Relaxed structures from a DFT study of SiH3Cl adsorbed on Si-terminated NiSi2(111) precovered with 2.6 dmap per nm²

They can include metastable forms and reference structures, such as a clean host or a free molecule. Learned potentials proposed many of the starting structures, and made any amorphous part.

A slab (C20ClH51N4Ni48O4Si97), relaxed in rev-vdW-DF2 with the first 72 atoms held:
225
Lattice="13.3188 0 0 -6.6594 11.5344 0 0 0 32.5" pbc="T T F"
Si 2.22 0 6
Si 8.879 0 6
Si -1.11 1.922 6
Si 5.549 1.922 6
Si 2.22 3.845 6
Si 8.879 3.845 6
Si -1.11 5.767 6
Si 5.55 5.767 6
Si -4.44 7.69 6
Si 2.22 7.69 6
Si -1.11 9.612 6
Si 5.55 9.612 6
Ni 4.44 0 6.785
Ni 11.099 0 6.785
Ni 1.11 1.922 6.785
Ni 7.769 1.922 6.785
Ni -2.22 3.845 6.785
Ni 4.44 3.845 6.785
Ni 1.11 5.767 6.785
Ni 7.769 5.767 6.785
Ni -2.22 7.69 6.785
Ni 4.44 7.69 6.785
Ni -5.549 9.612 6.785
Ni 1.11 9.612 6.785
Si 0 0 7.57
Si 6.659 0 7.57
Si 3.33 1.922 7.57
Si 9.989 1.922 7.57
Si 0 3.845 7.57
Si 6.659 3.845 7.57
Si -3.33 5.767 7.57
Si 3.33 5.767 7.57
Si 0 7.69 7.57
Si 6.659 7.69 7.57
Si -3.33 9.612 7.57
Si 3.33 9.612 7.57
Si 4.44 0 9.139
Si 11.099 0 9.139
Si 1.11 1.922 9.139
Si 7.769 1.922 9.139
Si -2.22 3.845 9.139
Si 4.44 3.845 9.139
Si 1.11 5.767 9.139
Si 7.769 5.767 9.139
Si -2.22 7.69 9.139
Si 4.44 7.69 9.139
Si -5.549 9.612 9.139
Si 1.11 9.612 9.139
Ni 0 0 9.924
Ni 6.659 0 9.924
Ni 3.33 1.922 9.924
Ni 9.989 1.922 9.924
Ni 0 3.845 9.924
Ni 6.659 3.845 9.924
Ni -3.33 5.767 9.924
Ni 3.33 5.767 9.924
Ni 0 7.69 9.924
Ni 6.659 7.69 9.924
Ni -3.33 9.612 9.924
Ni 3.33 9.612 9.924
Si 2.22 0 10.709
Si 8.879 0 10.709
Si -1.11 1.922 10.709
Si 5.549 1.922 10.709
Si 2.22 3.845 10.709
Si 8.879 3.845 10.709
Si -1.11 5.767 10.709
Si 5.55 5.767 10.709
Si -4.44 7.69 10.709
Si 2.22 7.69 10.709
Si -1.11 9.612 10.709
Si 5.55 9.612 10.709
Si 0.009 0.009 12.287
Si 6.666 0.009 12.28
Si 3.331 1.937 12.288
Si 10.003 1.932 12.287
Si 0.01 3.857 12.289
Si 6.665 3.861 12.279
Si -3.323 5.782 12.289
Si 3.342 5.777 12.282
Si 0.008 7.702 12.281
Si 6.67 7.695 12.289
Si -3.325 9.62 12.29
Si 3.338 9.626 12.276
Ni 5.558 1.934 13.046
Ni 8.881 3.853 13.034
Ni -4.435 7.7 13.05
Ni 5.551 9.616 13.047
Ni 2.224 0.012 13.063
Ni 8.885 0.009 13.057
Ni -1.094 1.932 13.057
Ni 2.227 3.86 13.061
Ni -1.102 5.785 13.05
Ni 5.557 5.774 13.077
Ni 2.235 7.7 13.053
Ni -1.104 9.618 13.059
Si 4.443 0.009 13.837
Si 11.108 0.006 13.844
Si 7.778 1.933 13.842
Si -2.219 3.852 13.843
Si 1.109 5.775 13.844
Si 1.113 9.614 13.848
Si 1.117 1.935 13.888
Si 4.442 3.846 13.871
Si 7.787 5.773 13.873
Si -2.228 7.693 13.883
Si 4.452 7.696 13.857
Si -5.546 9.612 13.856
Si 5.572 1.929 15.429
Si 8.887 3.852 15.442
Si 2.238 7.696 15.431
Si 5.562 9.616 15.449
Si 2.211 0.003 15.478
Si 8.896 0.01 15.456
Si -1.09 1.925 15.481
Si 2.227 3.864 15.479
Si -1.113 5.767 15.46
Si 5.569 5.761 15.485
Si -4.434 7.697 15.51
Si -1.111 9.608 15.455
Ni 4.455 0.013 16.114
Ni 11.112 0.005 16.129
Ni 7.787 1.93 16.136
Ni 11.09 3.848 16.105
Ni 1.112 5.785 16.135
Ni 4.455 7.688 16.15
Ni 7.763 9.618 16.136
Ni 1.132 1.944 16.197
Ni 4.446 3.825 16.183
Ni 7.807 5.766 16.171
Ni -2.23 7.684 16.188
Ni 1.122 9.612 16.153
Si 0.009 0.001 16.943
Si 6.667 0.016 16.866
Si 6.687 3.851 16.886
Si 3.333 5.772 16.915
Si -0.006 7.699 16.863
Si 3.359 9.621 16.875
Si 3.352 1.896 16.965
Si 10.024 1.951 16.977
Si -0.035 3.852 16.963
Si -3.291 5.719 17.04
Si 6.689 7.668 17.003
Si -3.328 9.659 16.983
O -0.107 3.976 18.638
O 10.037 1.914 18.656
H -0.732 5.959 18.668
O 6.693 7.543 18.678
O -3.399 9.794 18.664
H 8.969 0.13 18.797
H 5.602 9.303 18.946
H 1.97 0.296 19.024
N 3.432 1.808 19.048
H -1.859 11.121 18.996
H 5.524 1.405 19.053
H 2.793 3.829 19.069
H 5.068 3.113 19.246
H 8.628 4.047 19.174
N 10.068 5.596 19.175
H 1.495 2.626 19.297
H 10.925 3.683 19.334
C -0.732 5.069 19.331
H 7.963 5.716 19.304
H -2.198 7.427 19.347
H -3.967 7.568 19.388
H 2.18 8.574 19.427
C 9.436 0.882 19.466
C 4.806 2.086 19.528
C 2.529 2.874 19.548
C -2.81 10.819 19.468
C 2.906 0.503 19.569
C 8.765 5.039 19.618
H 4.166 7.433 19.599
C 6.052 8.494 19.559
H 0.522 10.409 19.575
H 4.601 11.28 19.563
H 7.63 2.033 19.734
C -2.176 4.694 19.7
H 5.804 5.465 19.679
C -3.118 6.962 19.72
H -0.213 8.098 19.775
H -0.86 1.907 19.852
H -5.419 9.548 19.888
Si 0.902 9.044 20.016
H 1.138 5.676 20.242
C 10.523 0.167 20.273
C 4.91 7.825 20.326
C 8.374 1.512 20.353
H 4.233 5.14 20.467
C 7.104 9.08 20.483
H 2.638 0.679 20.627
H 4.847 1.976 20.626
H 2.643 2.965 20.642
C 0.126 5.371 20.553
C 5.286 5.461 20.647
H 8.767 4.951 20.72
H -0.088 0.615 20.827
H -2.298 4.68 20.801
H -3.107 6.918 20.825
H -1.902 9.348 20.784
H 3.384 10.849 20.786
C -0.82 1.457 20.852
H 4.408 8.621 20.901
C -2.531 10.244 20.852
H 7.862 0.74 20.95
H 8.846 2.228 21.042
H 7.53 8.284 21.111
H 6.654 9.837 21.145
H 0.207 4.473 21.185
H -0.314 6.178 21.158
N 11.172 1.028 21.266
H 5.765 4.718 21.306
N 5.346 6.78 21.256
H -3.471 9.97 21.356
H -2.006 10.985 21.475
H -0.439 2.213 21.557
Cl 1.181 9.131 22.098
H 3.508 6.586 22.353
C 4.593 6.798 22.501
C 11.182 0.457 22.602
H 5.145 11.068 22.68
H 10.159 0.203 22.913
H 4.685 7.781 22.985
H 4.997 6.038 23.187
H 11.586 1.192 23.315

A slab (C20ClH51N4Ni48O4Si97), relaxed in rev-vdW-DF2 with the first 72 atoms held:
225
Lattice="13.3188 0 0 -6.6594 11.5344 0 0 0 32.5" pbc="T T F"
Si 2.22 0 6
Si 8.879 0 6
Si -1.11 1.922 6
Si 5.549 1.922 6
Si 2.22 3.845 6
Si 8.879 3.845 6
Si -1.11 5.767 6
Si 5.55 5.767 6
Si -4.44 7.69 6
Si 2.22 7.69 6
Si -1.11 9.612 6
Si 5.55 9.612 6
Ni 4.44 0 6.785
Ni 11.099 0 6.785
Ni 1.11 1.922 6.785
Ni 7.769 1.922 6.785
Ni -2.22 3.845 6.785
Ni 4.44 3.845 6.785
Ni 1.11 5.767 6.785
Ni 7.769 5.767 6.785
Ni -2.22 7.69 6.785
Ni 4.44 7.69 6.785
Ni -5.549 9.612 6.785
Ni 1.11 9.612 6.785
Si 0 0 7.57
Si 6.659 0 7.57
Si 3.33 1.922 7.57
Si 9.989 1.922 7.57
Si 0 3.845 7.57
Si 6.659 3.845 7.57
Si -3.33 5.767 7.57
Si 3.33 5.767 7.57
Si 0 7.69 7.57
Si 6.659 7.69 7.57
Si -3.33 9.612 7.57
Si 3.33 9.612 7.57
Si 4.44 0 9.139
Si 11.099 0 9.139
Si 1.11 1.922 9.139
Si 7.769 1.922 9.139
Si -2.22 3.845 9.139
Si 4.44 3.845 9.139
Si 1.11 5.767 9.139
Si 7.769 5.767 9.139
Si -2.22 7.69 9.139
Si 4.44 7.69 9.139
Si -5.549 9.612 9.139
Si 1.11 9.612 9.139
Ni 0 0 9.924
Ni 6.659 0 9.924
Ni 3.33 1.922 9.924
Ni 9.989 1.922 9.924
Ni 0 3.845 9.924
Ni 6.659 3.845 9.924
Ni -3.33 5.767 9.924
Ni 3.33 5.767 9.924
Ni 0 7.69 9.924
Ni 6.659 7.69 9.924
Ni -3.33 9.612 9.924
Ni 3.33 9.612 9.924
Si 2.22 0 10.709
Si 8.879 0 10.709
Si -1.11 1.922 10.709
Si 5.549 1.922 10.709
Si 2.22 3.845 10.709
Si 8.879 3.845 10.709
Si -1.11 5.767 10.709
Si 5.55 5.767 10.709
Si -4.44 7.69 10.709
Si 2.22 7.69 10.709
Si -1.11 9.612 10.709
Si 5.55 9.612 10.709
Si 0.009 0.009 12.287
Si 6.666 0.008 12.28
Si 3.331 1.936 12.288
Si 10.003 1.932 12.287
Si 0.009 3.856 12.289
Si 6.665 3.861 12.278
Si -3.323 5.782 12.288
Si 3.342 5.776 12.282
Si 0.008 7.701 12.281
Si 6.67 7.695 12.289
Si -3.325 9.619 12.29
Si 3.338 9.626 12.276
Ni 5.558 1.934 13.045
Ni 8.881 3.853 13.034
Ni -4.435 7.7 13.05
Ni 5.551 9.615 13.047
Ni 2.224 0.012 13.063
Ni 8.885 0.008 13.056
Ni -1.094 1.931 13.057
Ni 2.227 3.86 13.061
Ni -1.102 5.784 13.05
Ni 5.557 5.774 13.077
Ni 2.235 7.699 13.053
Ni -1.104 9.617 13.059
Si 4.443 0.009 13.836
Si 11.108 0.006 13.844
Si 7.778 1.933 13.841
Si -2.219 3.852 13.843
Si 1.109 5.774 13.844
Si 1.113 9.614 13.848
Si 1.117 1.935 13.888
Si 4.442 3.846 13.87
Si 7.787 5.773 13.873
Si -2.228 7.693 13.882
Si 4.452 7.696 13.857
Si -5.546 9.611 13.856
Si 5.572 1.929 15.429
Si 8.886 3.851 15.442
Si 2.238 7.695 15.431
Si 5.562 9.615 15.449
Si 2.211 0.003 15.478
Si 8.896 0.009 15.456
Si -1.091 1.924 15.481
Si 2.227 3.863 15.479
Si -1.113 5.766 15.46
Si 5.568 5.76 15.485
Si -4.434 7.696 15.51
Si -1.111 9.607 15.455
Ni 4.455 0.013 16.114
Ni 11.112 0.004 16.128
Ni 7.787 1.929 16.136
Ni 11.089 3.847 16.105
Ni 1.112 5.785 16.135
Ni 4.455 7.687 16.15
Ni 7.764 9.618 16.136
Ni 1.132 1.943 16.197
Ni 4.446 3.824 16.182
Ni 7.806 5.766 16.17
Ni -2.23 7.683 16.187
Ni 1.122 9.612 16.153
Si 0.009 0 16.943
Si 6.667 0.016 16.865
Si 6.687 3.85 16.885
Si 3.333 5.772 16.915
Si -0.007 7.698 16.862
Si 3.359 9.621 16.875
Si 3.352 1.895 16.965
Si 10.023 1.951 16.976
Si -0.035 3.851 16.962
Si -3.292 5.718 17.039
Si 6.69 7.668 17.002
Si -3.327 9.658 16.983
O -0.109 3.975 18.638
O 10.035 1.911 18.655
H -0.734 5.958 18.668
O 6.695 7.543 18.676
O -3.394 9.792 18.664
H 8.962 0.13 18.789
H 5.601 9.301 18.945
H 1.972 0.293 19.021
N 3.432 1.808 19.047
H -1.856 11.122 18.994
H 5.524 1.407 19.052
H 2.79 3.828 19.069
H 5.065 3.115 19.246
H 8.626 4.045 19.171
N 10.065 5.595 19.173
H 1.493 2.623 19.295
H 10.922 3.683 19.332
C -0.734 5.068 19.331
H 7.96 5.713 19.302
H -2.202 7.427 19.346
H -3.972 7.566 19.387
H 2.172 8.524 19.415
C 9.43 0.878 19.461
C 4.805 2.087 19.527
C 2.527 2.872 19.547
C -2.807 10.819 19.467
C 2.907 0.501 19.567
C 8.763 5.037 19.616
H 4.172 7.429 19.605
C 6.055 8.495 19.558
H 0.548 10.391 19.569
H 4.59 11.266 19.558
H 7.628 2.034 19.73
C -2.179 4.693 19.699
H 5.792 5.459 19.672
C -3.122 6.961 19.719
H -0.885 1.911 19.848
H -0.227 8.094 19.774
H -5.416 9.55 19.881
Si 0.907 9.019 20.008
H 1.135 5.672 20.244
C 10.513 0.157 20.268
C 8.368 1.507 20.349
C 4.917 7.822 20.329
H 4.231 5.138 20.485
C 7.108 9.084 20.478
H 2.638 0.677 20.625
H 4.846 1.977 20.625
H 2.64 2.962 20.642
C 0.123 5.368 20.554
C 5.289 5.457 20.648
H 8.764 4.949 20.717
H -0.097 0.618 20.805
C -0.835 1.454 20.844
H -2.302 4.678 20.799
H -3.111 6.917 20.823
H -1.895 9.351 20.783
H 3.368 10.84 20.779
H 7.852 0.734 20.94
H 4.415 8.615 20.908
C -2.526 10.246 20.851
H 8.841 2.218 21.042
H 7.536 8.289 21.107
H 6.66 9.843 21.138
H 0.203 4.469 21.185
H -0.318 6.174 21.159
N 11.164 1.011 21.264
H 5.775 4.713 21.301
N 5.362 6.776 21.254
H -3.465 9.97 21.355
H -2.002 10.989 21.473
H -0.453 2.207 21.553
Cl 1.195 9.102 22.09
H 3.542 6.59 22.382
C 4.629 6.8 22.511
C 11.19 0.425 22.594
H 5.16 11.04 22.656
H 10.171 0.162 22.911
H 4.732 7.783 22.991
H 5.042 6.039 23.192
H 11.595 1.155 23.311

A slab (C20ClH51N4Ni48O4Si97), relaxed in rev-vdW-DF2 with the first 72 atoms held:
225
Lattice="13.3188 0 0 -6.6594 11.5344 0 0 0 32.5" pbc="T T F"
Si 2.22 0 6
Si 8.879 0 6
Si -1.11 1.922 6
Si 5.549 1.922 6
Si 2.22 3.845 6
Si 8.879 3.845 6
Si -1.11 5.767 6
Si 5.55 5.767 6
Si -4.44 7.69 6
Si 2.22 7.69 6
Si -1.11 9.612 6
Si 5.55 9.612 6
Ni 4.44 0 6.785
Ni 11.099 0 6.785
Ni 1.11 1.922 6.785
Ni 7.769 1.922 6.785
Ni -2.22 3.845 6.785
Ni 4.44 3.845 6.785
Ni 1.11 5.767 6.785
Ni 7.769 5.767 6.785
Ni -2.22 7.69 6.785
Ni 4.44 7.69 6.785
Ni -5.549 9.612 6.785
Ni 1.11 9.612 6.785
Si 0 0 7.57
Si 6.659 0 7.57
Si 3.33 1.922 7.57
Si 9.989 1.922 7.57
Si 0 3.845 7.57
Si 6.659 3.845 7.57
Si -3.33 5.767 7.57
Si 3.33 5.767 7.57
Si 0 7.69 7.57
Si 6.659 7.69 7.57
Si -3.33 9.612 7.57
Si 3.33 9.612 7.57
Si 4.44 0 9.139
Si 11.099 0 9.139
Si 1.11 1.922 9.139
Si 7.769 1.922 9.139
Si -2.22 3.845 9.139
Si 4.44 3.845 9.139
Si 1.11 5.767 9.139
Si 7.769 5.767 9.139
Si -2.22 7.69 9.139
Si 4.44 7.69 9.139
Si -5.549 9.612 9.139
Si 1.11 9.612 9.139
Ni 0 0 9.924
Ni 6.659 0 9.924
Ni 3.33 1.922 9.924
Ni 9.989 1.922 9.924
Ni 0 3.845 9.924
Ni 6.659 3.845 9.924
Ni -3.33 5.767 9.924
Ni 3.33 5.767 9.924
Ni 0 7.69 9.924
Ni 6.659 7.69 9.924
Ni -3.33 9.612 9.924
Ni 3.33 9.612 9.924
Si 2.22 0 10.709
Si 8.879 0 10.709
Si -1.11 1.922 10.709
Si 5.549 1.922 10.709
Si 2.22 3.845 10.709
Si 8.879 3.845 10.709
Si -1.11 5.767 10.709
Si 5.55 5.767 10.709
Si -4.44 7.69 10.709
Si 2.22 7.69 10.709
Si -1.11 9.612 10.709
Si 5.55 9.612 10.709
Si 0.007 0.018 12.285
Si 6.671 0.011 12.283
Si 3.34 1.931 12.284
Si 9.993 1.936 12.292
Si 0 3.855 12.291
Si 6.669 3.862 12.28
Si -3.323 5.776 12.288
Si 3.337 5.78 12.279
Si 0.005 7.707 12.282
Si 6.675 7.699 12.279
Si -3.319 9.623 12.289
Si 3.337 9.627 12.278
Ni 2.227 3.853 13.046
Ni 2.227 7.705 13.048
Ni 5.559 9.622 13.041
Ni 2.225 0.012 13.06
Ni 8.886 0.007 13.071
Ni -1.108 1.933 13.052
Ni 5.568 1.936 13.051
Ni 8.878 3.855 13.051
Ni -1.104 5.786 13.057
Ni 5.557 5.784 13.052
Ni -4.427 7.697 13.068
Ni -1.102 9.624 13.058
Si 4.448 0.01 13.84
Si -2.222 3.853 13.848
Si 4.446 3.851 13.832
Si 1.114 5.774 13.83
Si 4.444 7.7 13.841
Si -5.542 9.618 13.844
Si 11.11 0.009 13.861
Si 1.103 1.932 13.873
Si 7.781 1.936 13.873
Si 7.774 5.767 13.866
Si -2.208 7.703 13.89
Si 1.11 9.617 13.872
Si 2.216 3.846 15.441
Si 5.557 5.783 15.446
Si 2.236 7.699 15.435
Si 5.561 9.614 15.423
Si 2.231 0.01 15.469
Si 8.882 0.003 15.476
Si -1.117 1.94 15.507
Si 5.574 1.937 15.451
Si 8.881 3.858 15.49
Si -1.116 5.777 15.471
Si -4.422 7.68 15.472
Si -1.099 9.632 15.473
Ni 4.453 0.022 16.125
Ni -2.226 3.865 16.122
Ni 4.448 3.859 16.111
Ni 1.126 5.784 16.103
Ni -5.549 9.618 16.124
Ni 1.098 1.925 16.173
Ni 7.79 1.932 16.163
Ni 7.761 5.769 16.165
Ni -2.197 7.702 16.198
Ni 4.446 7.708 16.15
Ni 1.105 9.596 16.186
Ni 4.468 11.53 16.151
Si 6.669 0.031 16.933
Si 3.334 1.946 16.871
Si 3.338 5.764 16.867
Si 6.673 7.703 16.881
Si -3.321 9.613 16.949
Si 3.34 9.634 16.861
Si 10.024 1.91 17.009
Si 6.644 3.83 17.003
Si -0.001 3.897 16.966
Si -3.326 5.763 16.962
Si 0.022 7.655 16.979
Si -6.641 11.518 16.99
H 2.542 0.179 18.496
O -0.076 4.024 18.642
O -3.395 9.765 18.63
O 10.214 1.795 18.671
O 6.567 3.727 18.681
H 1.494 5.329 18.929
H 2.242 7.121 19.016
N 0.151 7.553 19.048
H 8.877 3.34 19.086
H 5.49 5.475 19.077
H -1.328 6.055 19.109
H 7.642 9.47 19.13
H -0.453 9.586 19.106
H 5.313 9.765 19.105
N 6.727 11.344 19.137
H 3.947 3.539 19.236
H 1.808 8.834 19.17
C -4.069 10.882 19.228
H -1.77 8.404 19.346
H 4.619 11.416 19.311
H 1.116 1.638 19.353
H -0.657 1.772 19.394
C 0.564 5.026 19.44
C 1.542 7.822 19.491
C 9.493 2.602 19.631
C 5.823 4.553 19.594
C -0.361 6.252 19.6
C -0.725 8.63 19.579
C -5.495 10.448 19.595
C 5.443 10.747 19.584
C 0.196 1.164 19.715
H 7.888 1.186 19.672
H 6.361 7.344 19.679
H 2.404 10.721 19.792
H -2.134 3.906 19.893
H 4.416 0.129 20.071
C 4.619 3.758 20.079
H 8.06 7.194 20.217
H 7.821 4.878 20.324
C 8.545 1.685 20.406
C -3.241 11.348 20.415
H 4.963 2.803 20.507
C 10.496 3.321 20.515
C 7.015 7.308 20.562
H 1.609 7.739 20.587
H 1.592 3.56 20.658
C 6.797 4.895 20.739
H -0.556 6.432 20.673
H -0.583 8.705 20.67
H -5.599 10.346 20.693
H 5.462 10.626 20.682
H 0.206 1.096 20.818
H 4.054 4.303 20.848
C 0.916 4.416 20.791
H 4.212 6.754 20.773
H 2.937 0.666 20.919
C 2.234 10.868 20.869
H 7.885 2.306 21.04
H 11.075 2.591 21.1
H 6.914 8.248 21.117
H -3.124 10.531 21.144
H 1.164 10.632 21.086
N 9.25 0.693 21.225
H 9.979 3.999 21.216
H 0.007 4.071 21.308
H 1.416 5.16 21.43
N 6.621 6.197 21.443
H 2.851 10.147 21.429
H 6.732 4.105 21.504
Si 4.596 6.7 22.209
H 8.559 5.998 22.314
C 7.514 6.185 22.62
C 9.104 0.927 22.652
H 5.318 7.875 22.767
H 9.45 1.938 22.91
H 4.704 5.391 22.907
H 8.047 0.824 22.998
Cl 2.627 7.246 23.024
H 7.459 7.155 23.131
H 9.713 0.202 23.214
H 7.196 5.397 23.315

A slab (C20ClH51N4Ni48O4Si97), relaxed in rev-vdW-DF2 with the first 72 atoms held:
225
Lattice="13.3188 0 0 -6.6594 11.5344 0 0 0 32.5" pbc="T T F"
Si 2.22 0 6
Si 8.879 0 6
Si -1.11 1.922 6
Si 5.549 1.922 6
Si 2.22 3.845 6
Si 8.879 3.845 6
Si -1.11 5.767 6
Si 5.55 5.767 6
Si -4.44 7.69 6
Si 2.22 7.69 6
Si -1.11 9.612 6
Si 5.55 9.612 6
Ni 4.44 0 6.785
Ni 11.099 0 6.785
Ni 1.11 1.922 6.785
Ni 7.769 1.922 6.785
Ni -2.22 3.845 6.785
Ni 4.44 3.845 6.785
Ni 1.11 5.767 6.785
Ni 7.769 5.767 6.785
Ni -2.22 7.69 6.785
Ni 4.44 7.69 6.785
Ni -5.549 9.612 6.785
Ni 1.11 9.612 6.785
Si 0 0 7.57
Si 6.659 0 7.57
Si 3.33 1.922 7.57
Si 9.989 1.922 7.57
Si 0 3.845 7.57
Si 6.659 3.845 7.57
Si -3.33 5.767 7.57
Si 3.33 5.767 7.57
Si 0 7.69 7.57
Si 6.659 7.69 7.57
Si -3.33 9.612 7.57
Si 3.33 9.612 7.57
Si 4.44 0 9.139
Si 11.099 0 9.139
Si 1.11 1.922 9.139
Si 7.769 1.922 9.139
Si -2.22 3.845 9.139
Si 4.44 3.845 9.139
Si 1.11 5.767 9.139
Si 7.769 5.767 9.139
Si -2.22 7.69 9.139
Si 4.44 7.69 9.139
Si -5.549 9.612 9.139
Si 1.11 9.612 9.139
Ni 0 0 9.924
Ni 6.659 0 9.924
Ni 3.33 1.922 9.924
Ni 9.989 1.922 9.924
Ni 0 3.845 9.924
Ni 6.659 3.845 9.924
Ni -3.33 5.767 9.924
Ni 3.33 5.767 9.924
Ni 0 7.69 9.924
Ni 6.659 7.69 9.924
Ni -3.33 9.612 9.924
Ni 3.33 9.612 9.924
Si 2.22 0 10.709
Si 8.879 0 10.709
Si -1.11 1.922 10.709
Si 5.549 1.922 10.709
Si 2.22 3.845 10.709
Si 8.879 3.845 10.709
Si -1.11 5.767 10.709
Si 5.55 5.767 10.709
Si -4.44 7.69 10.709
Si 2.22 7.69 10.709
Si -1.11 9.612 10.709
Si 5.55 9.612 10.709
Si 0.007 0.015 12.279
Si 6.669 0.011 12.289
Si 3.338 1.937 12.288
Si 10.002 1.931 12.282
Si 0.01 3.849 12.289
Si 6.669 3.856 12.28
Si -3.322 5.781 12.276
Si 3.336 5.774 12.29
Si 0.008 7.698 12.287
Si 6.667 7.698 12.28
Si -3.316 9.621 12.288
Si 3.332 9.626 12.287
Ni 2.223 0.008 13.034
Ni 5.559 1.939 13.05
Ni 2.225 3.855 13.05
Ni -1.11 5.77 13.047
Ni 5.56 9.623 13.045
Ni 8.887 0.014 13.061
Ni -1.102 1.928 13.077
Ni 8.894 3.855 13.053
Ni 5.557 5.772 13.059
Ni -4.434 7.698 13.058
Ni 2.223 7.702 13.06
Ni -1.095 9.62 13.058
Si 4.442 0.008 13.845
Si 7.769 1.93 13.843
Si 1.112 5.767 13.85
Si -2.211 7.694 13.846
Si 4.444 7.698 13.832
Si -5.54 9.623 13.841
Si 11.102 -0.001 13.873
Si 1.127 1.927 13.873
Si -2.208 3.85 13.857
Si 4.434 3.847 13.879
Si 7.774 5.769 13.85
Si 1.118 9.624 13.887
Si 2.228 0.007 15.442
Si 8.897 3.852 15.434
Si 5.574 9.617 15.431
Si 8.887 0.017 15.477
Si -1.092 1.913 15.485
Si 5.551 1.924 15.46
Si 2.225 3.85 15.507
Si -1.103 5.768 15.45
Si 5.555 5.763 15.457
Si -4.422 7.698 15.459
Si 2.212 7.693 15.474
Si -1.091 9.611 15.482
Ni 4.433 0.004 16.108
Ni 7.774 1.94 16.132
Ni 1.102 5.772 16.126
Ni -2.207 7.69 16.131
Ni 4.456 7.703 16.105
Ni -5.531 9.62 16.134
Ni 1.145 1.922 16.172
Ni -2.205 3.84 16.15
Ni 4.433 3.839 16.182
Ni 7.786 5.768 16.155
Ni 1.133 9.63 16.197
Ni 4.445 11.51 16.186
Si 0.029 0.004 16.887
Si 9.992 1.924 16.912
Si 6.658 3.859 16.883
Si -3.304 5.77 16.891
Si 0.01 7.687 16.943
Si 6.671 7.701 16.877
Si 6.633 0 16.958
Si 3.364 1.879 17.035
Si 0.029 3.827 16.998
Si 3.329 5.809 16.958
Si -3.295 9.64 16.971
Si 3.35 9.581 16.968
H 5.847 2.1 18.516
O 6.573 0.156 18.636
O 3.262 5.949 18.638
O -3.285 9.595 18.65
O 0.031 3.718 18.675
H -4.33 7.79 18.78
H -1.072 5.471 18.937
H 4.794 7.301 18.883
H 1.978 7.963 19.065
H 5.52 9.097 19.087
N 3.427 9.486 19.066
H 2.757 11.496 19.089
H 1.968 0.224 19.191
N 3.409 1.769 19.182
H 5.053 10.806 19.24
C 5.915 1.273 19.253
H 1.306 1.892 19.34
H 4.48 3.591 19.349
H 1.477 10.273 19.306
H -2.385 11.396 19.31
H 2.712 3.749 19.394
C 3.885 6.972 19.416
C -3.899 8.563 19.449
C 4.796 9.784 19.544
C 2.113 1.214 19.639
H -0.922 1.632 19.575
H 10.807 3.633 19.633
C -0.608 4.672 19.551
H -2.073 7.438 19.616
C 2.928 8.17 19.585
H 7.623 9.735 19.63
C 2.506 10.536 19.564
C 4.496 0.869 19.679
C 3.556 3.135 19.725
H -0.91 9.615 19.823
H 1.245 5.726 19.86
H 7.772 2.065 20.022
C -1.732 3.992 20.339
C -2.823 7.883 20.299
C -5.005 9.186 20.285
C 6.788 1.748 20.403
H 10.876 1.304 20.459
C 0.447 5.274 20.462
C 11.943 1.61 20.575
H 4.978 5.538 20.606
H 4.834 9.697 20.644
H 2.128 1.118 20.74
H 2.695 8.323 20.655
H 2.611 10.625 20.66
H 4.408 0.845 20.783
H 3.569 3.092 20.83
H 7.632 5.717 20.801
C 4.285 6.378 20.759
H -3.306 7.044 20.831
H 7.747 8.409 20.82
C -0.868 9.217 20.844
H 6.318 2.6 20.918
H -0.119 8.39 20.865
H -2.197 4.775 20.961
H -4.572 9.878 21.024
H 6.933 0.939 21.136
H 0.873 4.487 21.104
H 0 6.046 21.108
H 12.455 0.847 21.184
N -1.258 2.912 21.209
H 3.401 6.011 21.304
N -2.19 8.781 21.269
H 4.788 7.135 21.38
H -0.508 10.017 21.511
Si 7.712 5.386 22.251
H 10.319 2.698 22.447
C 11.415 2.906 22.509
H 6.776 4.286 22.6
H 9.103 5.041 22.64
C -2.17 8.248 22.62
H -1.548 7.325 22.717
H -1.765 3.876 23.009
H -3.191 8.011 22.951
H 11.865 2.126 23.142
H -1.756 9.001 23.308
Cl 7.154 7.055 23.353
